Relaxed structures: Fm-3m NaF(100) on Fm-3m Rb2O(110)

6 cells of NaF(100) on 2 of Rb2O(110), with [011] along [001]; the film is strained by +4.3% and −1.7% in the plane and −0.3% along its normal. The learned potential PET-MAD placed the film on the substrate, for up to three pairs of terminations. DFT then relaxed up to 6 Å on each side of the interface, with the rest of the substrate held and the rest of the film rigid, and the same atoms of each slab alone.

The interface (48 F, 48 Na, 16 O and 32 Rb atoms), relaxed in r2SCAN+rVV10:
144
Lattice="0 6.7058 0 -9.4834 0 0 0 0 50.4" pbc="T T F"
Rb -9.479 1.752 7.476
Rb -4.737 1.752 7.476
Rb -4.745 4.96 7.477
Rb -0.004 4.96 7.477
O -7.122 3.351 7.84
O -2.38 3.351 7.84
O -4.747 0 9.789
O -0.006 0 9.789
Rb -7.112 1.66 9.976
Rb -2.371 1.66 9.976
Rb -7.115 5.045 9.972
Rb -2.374 5.045 9.972
Rb -4.742 1.676 12.351
Rb 0 1.676 12.351
O -7.113 3.353 12.351
O -2.371 3.353 12.351
Rb -4.742 5.029 12.351
Rb 0 5.029 12.351
O -4.742 0 14.721
O 0 0 14.721
Rb -7.113 1.676 14.721
Rb -2.371 1.676 14.721
Rb -7.113 5.029 14.721
Rb -2.371 5.029 14.721
Rb -4.742 1.676 17.092
Rb 0 1.676 17.092
O -7.113 3.353 17.092
O -2.371 3.353 17.092
Rb -4.742 5.029 17.092
Rb 0 5.029 17.092
O -4.742 0 19.463
O 0 0 19.463
Rb -7.113 1.676 19.463
Rb -2.371 1.676 19.463
Rb -7.113 5.029 19.463
Rb -2.371 5.029 19.463
Rb -4.708 1.682 21.825
Rb -0.03 1.677 21.826
O -7.11 3.348 21.816
Rb -4.703 5.015 21.826
Rb -0.026 5.012 21.824
O -2.366 3.347 21.961
Rb -7.11 1.631 24.098
Rb -7.103 5.056 24.098
O -9.426 6.694 24.075
O -4.778 6.699 24.071
Rb -2.368 1.62 24.337
Rb -2.354 5.066 24.336
Na -8.887 6.693 26.423
Na -5.288 6.695 26.415
F -7.084 1.742 26.805
F -7.084 4.937 26.804
F -3.83 1.72 26.971
F -0.85 1.721 26.976
Na -8.71 3.34 27.033
Na -5.456 3.34 27.028
F -3.831 4.961 26.969
F -0.85 4.959 26.975
Na -2.34 3.34 27.223
Na -2.338 6.693 27.163
Na -7.079 1.604 29.142
Na -7.079 5.076 29.142
F -8.652 3.34 29.24
F -5.506 3.34 29.237
F -8.68 6.693 29.204
F -5.479 6.693 29.206
Na -3.948 1.647 29.288
Na -0.727 1.647 29.29
Na -3.948 5.033 29.288
Na -0.727 5.032 29.29
F -2.338 6.693 29.326
F -2.338 3.34 29.362
F -7.077 1.657 31.503
F -3.926 1.661 31.549
F -0.746 1.661 31.549
Na -8.639 3.34 31.523
Na -5.515 3.34 31.522
F -7.077 5.023 31.502
F -3.926 5.018 31.549
F -0.745 5.019 31.549
Na -8.646 6.693 31.521
Na -5.508 6.693 31.521
Na -2.336 3.34 31.575
Na -2.336 6.693 31.567
Na -7.077 1.663 33.815
Na -3.916 1.663 33.815
Na -0.755 1.663 33.815
F -8.658 3.34 33.815
F -5.496 3.34 33.815
F -2.335 3.34 33.815
Na -7.077 5.016 33.815
Na -3.916 5.016 33.815
Na -0.755 5.016 33.815
F -8.658 6.693 33.815
F -5.496 6.693 33.815
F -2.335 6.693 33.815
F -7.077 1.663 36.082
F -3.916 1.663 36.082
F -0.755 1.663 36.082
Na -8.658 3.34 36.082
Na -5.496 3.34 36.082
Na -2.335 3.34 36.082
F -7.077 5.016 36.082
F -3.916 5.016 36.082
F -0.755 5.016 36.082
Na -8.658 6.693 36.082
Na -5.496 6.693 36.082
Na -2.335 6.693 36.082
Na -7.077 1.663 38.349
Na -3.916 1.663 38.349
Na -0.755 1.663 38.349
F -8.658 3.34 38.349
F -5.496 3.34 38.349
F -2.335 3.34 38.349
Na -7.077 5.016 38.349
Na -3.916 5.016 38.349
Na -0.755 5.016 38.349
F -8.658 6.693 38.349
F -5.496 6.693 38.349
F -2.335 6.693 38.349
F -7.069 1.666 40.627
F -3.908 1.666 40.627
F -0.747 1.666 40.627
Na -8.651 3.342 40.632
Na -5.49 3.342 40.632
Na -2.329 3.342 40.632
F -7.069 5.019 40.627
F -3.908 5.019 40.627
F -0.747 5.019 40.627
Na -8.651 6.695 40.632
Na -5.49 6.695 40.632
Na -2.329 6.695 40.632
Na -7.077 1.66 42.896
Na -3.915 1.66 42.896
Na -0.754 1.66 42.896
F -8.656 3.338 42.93
F -5.495 3.338 42.93
F -2.334 3.338 42.93
Na -7.077 5.013 42.896
Na -3.915 5.013 42.896
Na -0.754 5.013 42.896
F -8.656 6.691 42.93
F -5.495 6.691 42.93
F -2.334 6.691 42.93

The strained slab of Fm-3m NaF(100) alone (48 F and 48 Na atoms), relaxed in r2SCAN+rVV10:
96
Lattice="0 6.7058 0 -9.4834 0 0 0 0 30.24" pbc="T T F"
F -7.069 1.66 7.147
F -3.907 1.658 7.149
F -0.747 1.659 7.15
F -7.068 5.013 7.149
F -3.908 5.011 7.148
F -0.746 5.012 7.148
Na -8.649 3.336 7.166
Na -5.489 3.336 7.164
Na -2.327 3.334 7.167
Na -8.65 6.688 7.166
Na -5.489 6.688 7.165
Na -2.327 6.688 7.165
Na -7.068 1.66 9.432
Na -3.907 1.659 9.435
Na -0.746 1.66 9.435
F -8.649 3.336 9.437
F -5.488 3.336 9.437
F -2.326 3.336 9.438
Na -7.068 5.011 9.434
Na -3.907 5.012 9.433
Na -0.746 5.012 9.434
F -8.648 6.689 9.438
F -5.487 6.69 9.437
F -2.326 6.688 9.438
F -7.069 1.662 11.716
F -3.908 1.661 11.716
F -0.747 1.662 11.717
Na -8.651 3.338 11.717
Na -5.489 3.337 11.716
Na -2.33 3.338 11.717
F -7.069 5.014 11.716
F -3.908 5.014 11.716
F -0.747 5.015 11.717
Na -8.65 6.691 11.717
Na -5.49 6.691 11.717
Na -2.329 6.69 11.717
Na -7.069 1.663 13.996
Na -3.908 1.663 13.996
Na -0.747 1.663 13.996
F -8.649 3.339 13.996
F -5.488 3.339 13.996
F -2.327 3.339 13.996
Na -7.069 5.016 13.996
Na -3.908 5.016 13.996
Na -0.747 5.016 13.996
F -8.649 6.692 13.996
F -5.488 6.692 13.996
F -2.327 6.692 13.996
F -7.069 1.663 16.263
F -3.908 1.663 16.263
F -0.747 1.663 16.263
Na -8.649 3.339 16.263
Na -5.488 3.339 16.263
Na -2.327 3.339 16.263
F -7.069 5.016 16.263
F -3.908 5.016 16.263
F -0.747 5.016 16.263
Na -8.649 6.692 16.263
Na -5.488 6.692 16.263
Na -2.327 6.692 16.263
Na -7.069 1.663 18.53
Na -3.908 1.663 18.53
Na -0.747 1.663 18.53
F -8.649 3.339 18.53
F -5.488 3.339 18.53
F -2.327 3.339 18.53
Na -7.069 5.016 18.53
Na -3.908 5.016 18.53
Na -0.747 5.016 18.53
F -8.649 6.692 18.53
F -5.488 6.692 18.53
F -2.327 6.692 18.53
F -7.061 1.665 20.808
F -3.9 1.665 20.808
F -0.739 1.665 20.808
Na -8.643 3.342 20.812
Na -5.482 3.342 20.812
Na -2.321 3.342 20.812
F -7.061 5.018 20.808
F -3.9 5.018 20.808
F -0.739 5.018 20.808
Na -8.643 6.695 20.812
Na -5.482 6.695 20.812
Na -2.321 6.695 20.812
Na -7.068 1.66 23.077
Na -3.907 1.66 23.077
Na -0.746 1.66 23.077
F -8.648 3.337 23.11
F -5.487 3.337 23.11
F -2.325 3.337 23.11
Na -7.068 5.013 23.077
Na -3.907 5.013 23.077
Na -0.746 5.013 23.077
F -8.648 6.69 23.11
F -5.487 6.69 23.11
F -2.325 6.69 23.11
